Relaxed structures from a DFT study of interstitial O in amorphous In-Ga-Zn oxide (In:Ga:Zn = 1:2:1)

They can include metastable forms and reference structures, such as a clean host or a free molecule. Learned potentials proposed many of the starting structures, and made any amorphous part.

A periodic cell (Ga36In18O100Zn18, charge -2), relaxed in HSE06:
172
Lattice="12.8074 0 0 0 12.8074 0 0 0 12.8074" pbc="T T T"
O 10.117 0.171 0.157
Ga 12.555 8.292 0.155
O 4.125 8.503 0.228
O 8.52 2.632 0.348
Ga 1.592 5.497 0.32
Zn 5.9 9.54 0.464
O 11.451 9.774 0.543
Ga 8.373 12.28 0.553
O 2.565 1.854 0.744
O 6.966 6.603 0.723
O 8.533 10.43 0.737
O 5.51 11.46 0.676
In 4.723 6.427 0.828
O 0.334 12.542 0.755
Ga 11.243 5.376 0.884
O 5.54 1.747 1.16
O 11.465 7.206 1.262
Zn 11.7 1.019 1.417
O 1.113 9.143 1.381
O 0.171 4.984 1.491
Ga 1.938 0.368 1.613
In 4.041 3.113 1.612
O 2.715 6.322 1.617
O 9.694 4.946 1.812
Ga 9.145 3.147 1.993
O 5.226 4.777 2.036
In 12.508 10.723 2.018
Zn 8.255 6.306 2.055
O 7.834 0.025 2.171
O 6.517 9.067 2.237
Ga 8.245 9.581 2.392
In 5.688 12.716 2.388
O 10.741 2.361 2.496
O 3.425 12.626 2.578
In 2.421 8.024 2.716
O 9.131 7.96 2.689
O 11.249 12.294 2.817
O 0.709 1.192 2.891
Ga 10.937 7.803 2.908
O 7.935 2.852 3.295
Zn 0.421 5.54 3.349
O 3.347 9.762 3.301
Zn 9.359 12.54 3.347
O 3.157 2.891 3.498
O 11.597 9.392 3.502
Ga 5.562 5.538 3.642
O 4.554 7.179 3.557
O 0.996 11.461 3.614
O 7.404 5.777 3.838
O 8.986 10.575 3.811
Ga 2.828 11.439 3.867
Ga 1.421 2.516 3.953
In 5.258 9.186 3.954
O 5.71 1.16 4.106
Ga 11.337 2.894 4.148
O 11.663 6.583 4.113
O 6.253 11.102 4.085
Ga 12.511 12.722 4.138
O 0.152 3.803 4.152
O 1.647 6.802 4.375
Zn 8.298 4.187 4.621
Ga 7.4 1.63 4.797
O 9.09 0.81 4.889
O 10.21 4.118 4.99
Ga 10.723 10.044 4.99
O 11.864 1.384 5.082
O 4.717 4.88 5.106
Zn 3.428 6.321 5.094
In 4.005 1.813 5.156
O 6.956 8.567 5.166
Ga 7.725 10.3 5.244
Zn 7.891 6.919 5.314
O 3.72 12.298 5.285
O 1.871 1.736 5.557
Ga 10.863 5.715 5.558
O 11.711 11.522 5.594
Zn 5.655 12.121 5.646
O 7.162 3.243 5.848
O 1.468 9.339 5.938
O 4.448 9.414 6.014
In 0.423 7.501 6.096
O 9.308 9.777 6.148
O 9.607 6.906 6.151
O 6.891 0.609 6.444
O 11.672 8.912 6.377
In 10.45 0.649 6.532
O 12.285 5.674 6.699
Ga 0.16 10.485 6.746
O 6.801 10.776 6.795
O 1.334 11.938 6.813
O 3.857 7.046 6.865
Ga 1.004 0.928 6.984
O 4.45 2.662 6.958
In 5.654 4.41 6.953
O 6.79 6.271 6.956
Ga 2.939 8.748 6.958
Zn 3.23 11.584 7.008
In 5.992 8.352 7.088
Ga 9.856 8.431 7.277
Zn 7.543 2.291 7.563
O 9.562 2.28 7.653
O 12.164 0.991 7.768
Ga 7.53 12.192 7.795
O 1.604 7.546 7.939
O 9.388 12.23 7.861
O 1.81 4.743 8.021
Zn 3.029 3.247 8.168
Ga 0.045 4.975 8.341
Ga 3.015 6.173 8.311
O 8.025 8.111 8.273
O 3.072 10.056 8.287
O 4.601 12.219 8.302
O 2.007 1.583 8.366
O 7.256 4.091 8.511
Ga 7.93 6.118 8.467
O 4.44 4.925 8.65
Zn 10.044 3.757 8.745
O 9.72 5.672 8.723
O 0.086 10.199 8.662
O 7.374 0.926 9.023
O 10.424 8.696 8.995
O 5.323 8.791 8.966
Zn 9.325 0.953 9.152
Ga 5.052 10.626 9.165
O 11.998 3.584 9.39
In 3.484 0.728 9.523
Ga 1.752 10.45 9.496
O 6.953 11.1 9.467
Zn 12.506 1.512 9.553
O 12.439 6.219 9.576
In 8.078 9.379 9.994
Ga 11.558 9.877 9.966
O 3.071 6.715 10.108
O 3.451 2.828 10.222
O 2.084 12.092 10.151
Ga 7.548 3.998 10.343
In 10.557 6.89 10.29
In 1.096 7.44 10.288
O 7.57 5.878 10.355
Zn 6.548 0.008 10.469
O 10.62 0.917 10.525
O 9.141 3.135 10.483
In 4.463 4.604 10.769
O 9.865 10.62 10.782
In 4.442 8.229 10.852
O 1.945 9.257 10.878
O 4.453 10.427 10.908
O 4.77 0.42 11.126
O 11.981 8.431 11.09
O 12.357 11.377 11.06
O 0.717 1.308 11.17
Ga 12.009 4.079 11.245
O 6.237 3.364 11.442
O 9.037 7.915 11.426
O 6.588 8.757 11.492
Ga 10.754 12.13 11.45
O 0.946 4.421 11.64
O 5.248 6.344 11.593
Ga 1.035 12.351 11.713
In 2.082 2.728 11.776
Ga 7.243 7.021 11.788
Ga 9.845 2.103 11.897
O 10.965 5.473 11.858
O 7.541 0.466 12.045
Ga 4.291 11.801 12.159
O 1.024 7.076 12.36
O 11.383 2.861 12.505
Zn 9.804 9.373 12.49
Ga 6.775 2.073 12.701
O 3.33 4.407 12.713
Zn 2.468 9.605 12.776
O 2.545 11.655 12.79
